Relaxed structures: R-3m YOF(0001) on F-43m BP(111)B

3 cells of YOF(0001) on 4 of BP(111)B, with [1-100] along [10-1]; the film is strained by −2.4% and −2.4% in the plane and +2.5% along its normal. The learned potential PET-MAD placed the film on the substrate, for up to three pairs of terminations. DFT then relaxed up to 6 Å on each side of the interface, with the rest of the substrate held and the rest of the film rigid, and the same atoms of each slab alone.

The interface (36 B, 18 F, 18 O, 36 P and 18 Y atoms), relaxed in r2SCAN+rVV10:
126
Lattice="6.4021 0 0 -3.201 5.5444 0 0 0 56" pbc="T T F"
B 0.001 0.061 6.947
B -1.555 2.751 6.946
B 1.553 2.755 6.946
P 1.666 0.895 7.125
P 4.736 0.891 7.126
P -0.001 3.779 7.122
P 3.2 3.703 7.177
B 1.612 0.921 9.166
B 4.798 0.921 9.167
B 0.004 3.706 9.164
B 3.204 3.699 9.218
P 0.004 1.849 9.81
P 3.204 1.844 9.826
P -1.592 4.624 9.825
P 1.598 4.625 9.826
B 0 1.848 11.783
B 3.201 1.848 11.783
B -1.601 4.62 11.783
B 1.601 4.62 11.783
P 0 0 12.437
P 3.201 0 12.437
P -1.601 2.772 12.437
P 1.601 2.772 12.437
B 0 0 14.397
B 3.201 0 14.397
B -1.6 2.772 14.397
B 1.601 2.772 14.397
P 1.601 0.924 15.05
P 4.802 0.924 15.05
P 0 3.696 15.05
P 3.201 3.696 15.05
B 1.601 0.924 17.011
B 4.802 0.924 17.011
B 0 3.696 17.011
B 3.201 3.696 17.011
P 0 1.848 17.664
P 3.201 1.848 17.664
P -1.601 4.62 17.664
P 1.601 4.62 17.664
B 0 1.848 19.624
B 3.201 1.848 19.624
B -1.601 4.62 19.624
B 1.601 4.62 19.624
P 0 0 20.278
P 3.201 0 20.278
P -1.6 2.772 20.278
P 1.601 2.772 20.278
B 0 0 22.238
B 3.201 0 22.238
B -1.601 2.772 22.238
B 1.601 2.772 22.238
P 1.601 0.924 22.891
P 4.802 0.924 22.891
P 0 3.696 22.891
P 3.201 3.696 22.891
B 1.581 0.913 24.849
B 4.825 0.913 24.848
B 3.203 3.721 24.849
B 0.003 3.696 24.877
P 3.204 1.848 25.362
P 0.002 1.851 25.558
P -1.593 4.617 25.555
P 1.601 4.62 25.558
B 3.21 1.848 27.198
B 0.006 1.775 27.569
B -1.653 4.655 27.564
B 1.671 4.659 27.571
P 3.207 0.058 28.138
P 1.653 2.746 28.131
P 4.757 2.743 28.138
P -3.185 5.542 28.355
B 3.198 1.851 28.935
F -0.568 3.841 31.407
F 5.788 0.153 31.511
F 2.629 1.991 31.451
Y 1.543 0.145 32.545
Y 4.758 1.991 32.558
Y 1.551 3.852 32.558
O 3.692 3.839 33.148
O 3.668 0.148 33.156
O 0.491 2.002 33.153
O 1.547 0.148 34.838
O 4.756 1.992 34.84
O 1.556 3.847 34.839
Y 3.683 0.148 35.435
Y 0.488 1.995 35.435
Y 3.689 3.844 35.435
F 5.823 0.147 36.521
F 2.622 1.995 36.52
F -0.578 3.843 36.518
F 3.695 0.145 37.884
F 0.494 1.993 37.884
F 3.695 3.842 37.884
Y 5.829 0.146 38.971
Y 2.628 1.994 38.971
Y -0.573 3.842 38.971
O 1.56 0.145 39.562
O 4.761 1.993 39.562
O 1.56 3.841 39.562
O 5.829 0.146 41.284
O 2.628 1.994 41.284
O -0.573 3.842 41.284
Y 1.561 0.146 41.875
Y 4.762 1.994 41.875
Y 1.561 3.842 41.875
F 3.695 0.145 42.962
F 0.494 1.993 42.962
F 3.695 3.841 42.962
F 1.561 0.145 44.319
F 4.762 1.993 44.319
F 1.561 3.842 44.319
Y 3.695 0.146 45.416
Y 0.494 1.994 45.416
Y 3.695 3.842 45.416
O 5.829 0.145 46.011
O 2.627 1.993 46.011
O -0.574 3.841 46.011
O 3.696 0.144 47.703
O 0.495 1.992 47.703
O 3.696 3.84 47.703
Y 5.83 0.144 48.308
Y 2.629 1.992 48.308
Y -0.572 3.84 48.308
F 1.562 0.146 49.42
F 4.763 1.994 49.42
F 1.562 3.842 49.42

The strained slab of R-3m YOF(0001) alone (18 F, 18 O and 18 Y atoms), relaxed in r2SCAN+rVV10:
54
Lattice="6.4021 0 0 -3.201 5.5444 0 0 0 32" pbc="T T F"
F 5.997 0.138 7.016
F 2.796 1.986 7.016
F -0.405 3.834 7.016
Y 1.729 0.138 8.127
Y 4.93 1.986 8.127
Y 1.729 3.834 8.127
O 3.863 0.138 8.728
O 0.662 1.986 8.727
O 3.863 3.834 8.727
O 1.729 0.138 10.416
O 4.93 1.986 10.416
O 1.729 3.834 10.416
Y 3.863 0.138 11.014
Y 0.662 1.986 11.013
Y 3.863 3.834 11.014
F 5.997 0.138 12.1
F 2.796 1.986 12.1
F -0.405 3.834 12.1
F 3.865 0.137 13.473
F 0.664 1.985 13.473
F 3.865 3.833 13.473
Y 5.998 0.137 14.56
Y 2.797 1.985 14.56
Y -0.404 3.833 14.56
O 1.729 0.136 15.15
O 4.931 1.984 15.15
O 1.729 3.832 15.15
O 5.998 0.137 16.873
O 2.797 1.985 16.873
O -0.404 3.833 16.873
Y 1.731 0.137 17.464
Y 4.932 1.985 17.464
Y 1.731 3.833 17.464
F 3.865 0.136 18.551
F 0.663 1.984 18.551
F 3.865 3.832 18.551
F 1.731 0.137 19.907
F 4.932 1.985 19.907
F 1.731 3.833 19.907
Y 3.865 0.137 21.005
Y 0.664 1.985 21.005
Y 3.865 3.833 21.005
O 5.998 0.136 21.6
O 2.797 1.984 21.6
O -0.404 3.832 21.6
O 3.866 0.135 23.292
O 0.665 1.983 23.292
O 3.866 3.831 23.292
Y 5.999 0.136 23.897
Y 2.798 1.984 23.897
Y -0.403 3.832 23.897
F 1.732 0.137 25.009
F 4.933 1.985 25.009
F 1.732 3.833 25.009

The interface (36 B, 18 F, 18 O, 36 P and 18 Y atoms), relaxed in r2SCAN+rVV10:
126
Lattice="6.4021 0 0 -3.201 5.5444 0 0 0 57.6" pbc="T T F"
P 1.602 4.63 7.072
B 4.812 0.741 8.444
B 0.168 3.811 8.445
B 3.041 3.795 8.445
B 1.608 0.942 8.723
P -0.006 1.873 8.93
P 3.224 1.863 8.927
P -1.597 4.618 8.922
P 1.609 4.624 9.442
B -0.007 1.842 11.033
B 3.207 1.867 11.03
B -1.594 4.613 11.017
B 1.591 4.623 11.3
P 3.176 0.03 11.734
P -1.598 2.775 11.693
P 1.596 2.757 11.741
P -3.175 5.539 11.735
B 0 0 13.692
B 3.201 0 13.692
B -1.6 2.772 13.692
B 1.601 2.772 13.692
P 1.601 0.924 14.345
P 4.802 0.924 14.345
P 0 3.696 14.345
P 3.201 3.696 14.345
B 1.601 0.924 16.305
B 4.802 0.924 16.305
B 0 3.696 16.305
B 3.201 3.696 16.305
P 0 1.848 16.959
P 3.201 1.848 16.959
P -1.601 4.62 16.959
P 1.601 4.62 16.959
B 0 1.848 18.919
B 3.201 1.848 18.919
B -1.601 4.62 18.919
B 1.601 4.62 18.919
P 0 0 19.572
P 3.201 0 19.572
P -1.6 2.772 19.572
P 1.601 2.772 19.572
B 0 0 21.533
B 3.201 0 21.533
B -1.601 2.772 21.533
B 1.601 2.772 21.533
P 1.601 0.924 22.186
P 4.802 0.924 22.186
P 0 3.696 22.186
P 3.201 3.696 22.186
B 1.601 0.924 24.146
B 4.802 0.924 24.146
B 0 3.696 24.146
B 3.201 3.696 24.146
P 0 1.848 24.8
P 3.201 1.848 24.8
P -1.601 4.62 24.8
P 1.601 4.62 24.8
B -0.002 1.844 26.763
B 3.201 1.848 26.765
B -1.603 4.622 26.763
B 1.603 4.621 26.763
P 6.402 0 27.394
P -1.591 2.78 27.422
P 1.588 2.776 27.421
P 0.001 5.531 27.422
B 3.205 0.46 29.314
B 1.996 2.537 29.314
B 4.4 2.546 29.315
B 3.2 5.543 29.293
P 1.542 0.883 30.117
P 4.864 0.894 30.118
P 3.195 3.765 30.117
F -0.011 3.692 32.479
F 3.191 1.845 32.56
F 3.19 5.54 32.565
Y 5.321 1.847 33.621
Y 2.121 3.689 33.622
Y -1.075 5.541 33.621
O 1.052 1.848 34.221
O 4.262 3.694 34.221
O 1.054 5.535 34.221
O 5.322 1.843 35.91
O 2.124 3.691 35.91
O -1.079 5.542 35.91
Y 1.054 1.844 36.506
Y 4.256 3.692 36.506
Y 1.055 5.54 36.506
F 3.189 1.844 37.592
F -0.013 3.692 37.59
F 3.189 5.54 37.591
F 1.054 1.843 38.958
F 4.255 3.691 38.958
F 1.054 5.54 38.958
Y 3.188 1.844 40.045
Y -0.013 3.692 40.045
Y 3.188 5.54 40.045
O 5.321 1.843 40.636
O 2.12 3.691 40.636
O -1.081 5.539 40.636
O 3.188 1.844 42.359
O -0.013 3.692 42.359
O 3.188 5.54 42.359
Y 5.322 1.844 42.949
Y 2.121 3.692 42.949
Y -1.08 5.54 42.949
F 1.054 1.843 44.036
F 4.255 3.691 44.036
F 1.054 5.539 44.036
F 5.322 1.843 45.393
F 2.121 3.691 45.393
F -1.08 5.54 45.393
Y 1.054 1.844 46.491
Y 4.255 3.692 46.491
Y 1.054 5.54 46.491
O 3.188 1.843 47.086
O -0.014 3.691 47.086
O 3.188 5.539 47.086
O 1.055 1.842 48.778
O 4.256 3.69 48.778
O 1.055 5.538 48.778
Y 3.189 1.842 49.382
Y -0.012 3.69 49.382
Y 3.189 5.538 49.382
F 5.323 1.844 50.494
F 2.122 3.692 50.494
F -1.079 5.54 50.494
